Relaxed point defects in Cu8Li6ZnMo12O48 (P1)

Each is one defect in a periodic cell, named by the atoms that it adds and removes. Nearby atoms may have rearranged, and its site needn't be the most stable one. Unless it was free, the lattice is the bulk crystal's, which may come from another functional.

One O vacancy (Cu16Li12Mo24O95Zn2, net moment 0.9 μB), relaxed in r2SCAN:
149
Lattice="9.9074 0.0615 -0.0323 0.0713 10.5328 -0.0285 14.8261 0.1033 17.5056" pbc="T T T"
O 9.097 8.249 0.042
O 4.164 8.626 0.069
Mo 10.025 6.812 0.268
Mo 5.025 7.068 0.311
O 6.513 4.431 0.574
O 6.638 9.596 0.644
O 1.644 9.549 0.704
O 1.411 4.542 0.81
O 9.051 0.321 1.498
O 8.833 3.042 1.576
O 3.92 0.515 1.715
O 5.417 6.919 2.012
Mo 7.405 4.016 2.062
O 10.457 6.659 2.07
Mo 7.655 9.916 2.065
Mo 2.635 9.951 2.137
Cu 10.039 1.747 2.425
Mo 11.44 4.902 2.507
O 8.091 8.408 2.814
Cu 5.028 1.627 2.86
O 3.133 5.341 2.884
O 7.983 5.448 2.863
O 3.141 8.473 2.908
O 6.551 0.354 3.133
O 11.357 0.464 3.14
O 6.264 3.117 3.101
O 11.192 3.222 3.102
Zn 4.344 6.932 3.735
Zn 9.053 6.969 3.776
O 10.406 5.375 4.235
O 3.974 2.733 4.368
O 8.841 2.818 4.435
O 3.972 0.151 4.533
O 8.885 0.203 4.493
O 10.415 8.319 4.534
O 5.376 5.32 4.57
O 5.567 8.302 4.613
Cu 12.546 1.518 5.037
Cu 7.607 1.506 5.147
Mo 10.038 3.851 5.234
Mo 5.064 3.801 5.333
O 13.129 6.935 5.427
Mo 10.081 9.766 5.442
O 8.15 6.857 5.528
Mo 5.15 9.726 5.514
O 11.429 2.895 5.806
O 11.468 0.173 5.932
O 6.503 0.181 6.002
O 6.563 2.927 5.952
O 9.206 4.38 6.649
O 14.015 4.204 6.745
O 9.112 9.39 6.896
O 14.061 9.409 6.916
Mo 12.552 6.858 7.077
Mo 7.554 6.794 7.167
O 11.641 5.335 7.317
O 6.621 5.28 7.412
O 11.458 8.227 7.429
O 6.5 8.195 7.486
Cu 7.436 3.474 7.662
Cu 12.446 3.524 7.698
Li 12.444 10.494 7.706
Li 7.487 10.469 7.751
O 8.376 1.757 7.918
O 13.306 1.781 8.05
O 8.872 6.804 8.349
O 13.871 6.847 8.258
Cu 9.939 8.801 8.548
Li 10.028 5.073 8.566
Li 14.899 5.084 8.617
Cu 14.881 8.827 8.576
O 10.728 0.347 8.811
O 10.857 3.154 8.755
O 15.709 0.344 8.88
O 15.713 3.171 8.965
Mo 9.77 1.783 9.109
Mo 14.7 1.753 9.232
O 8.317 4.075 9.342
O 8.318 9.628 9.438
O 13.243 9.652 9.425
O 13.297 4.252 9.6
O 10.762 8.358 10.249
O 10.967 5.652 10.309
O 15.918 5.66 10.332
O 15.728 8.381 10.269
O 9.335 1.764 10.794
Mo 17.297 4.602 10.774
Mo 12.268 9.26 10.845
Mo 17.232 9.31 10.815
O 14.261 1.689 10.915
Mo 12.336 4.681 10.993
Cu 9.752 6.915 11.091
Cu 14.739 6.951 11.17
O 11.852 0.203 11.698
O 16.822 0.239 11.698
O 16.832 3.215 11.695
O 18.502 5.544 11.714
O 18.319 8.234 11.744
O 11.863 3.198 11.76
O 13.404 8.244 11.767
O 13.555 5.624 11.973
Li 10.611 1.71 12.459
Li 13.079 1.71 12.524
Li 18.051 1.748 12.487
Li 15.566 1.755 12.529
O 20.949 5.695 13.003
O 20.896 8.357 12.993
O 15.939 8.442 13.142
O 19.271 0.288 13.184
O 15.922 5.783 13.186
O 19.301 3.23 13.259
O 14.397 3.259 13.3
O 14.3 0.285 13.356
Cu 12.255 7.003 13.743
Cu 17.213 7.119 13.773
Mo 19.74 4.752 13.951
Mo 19.784 9.371 13.997
O 21.717 1.708 14.129
Mo 14.754 4.76 14.07
O 16.778 1.806 14.209
Mo 14.789 9.36 14.157
O 18.323 5.723 14.478
O 13.373 8.339 14.596
O 18.352 8.453 14.607
O 13.25 5.625 14.69
O 20.654 4.396 15.438
O 20.763 9.811 15.381
O 15.704 4.365 15.529
O 15.743 9.745 15.618
Mo 22.139 1.662 15.813
Mo 17.209 1.877 15.894
O 23.1 3.083 16.137
O 23.196 0.251 16.192
O 18.246 0.474 16.255
O 18.141 3.371 16.27
Cu 22.19 5.178 16.339
Cu 17.279 5.169 16.385
Li 22.291 8.868 16.353
Li 17.444 9.046 16.367
O 16.298 6.915 16.646
O 21.264 7.138 16.745
O 20.72 1.716 16.95
O 15.811 1.829 16.983
Li 19.891 3.588 17.066
Li 14.757 3.498 17.279
Cu 14.919 10.409 17.294
Cu 19.877 10.53 17.31
O 23.767 5.595 17.364
O 18.78 5.834 17.371
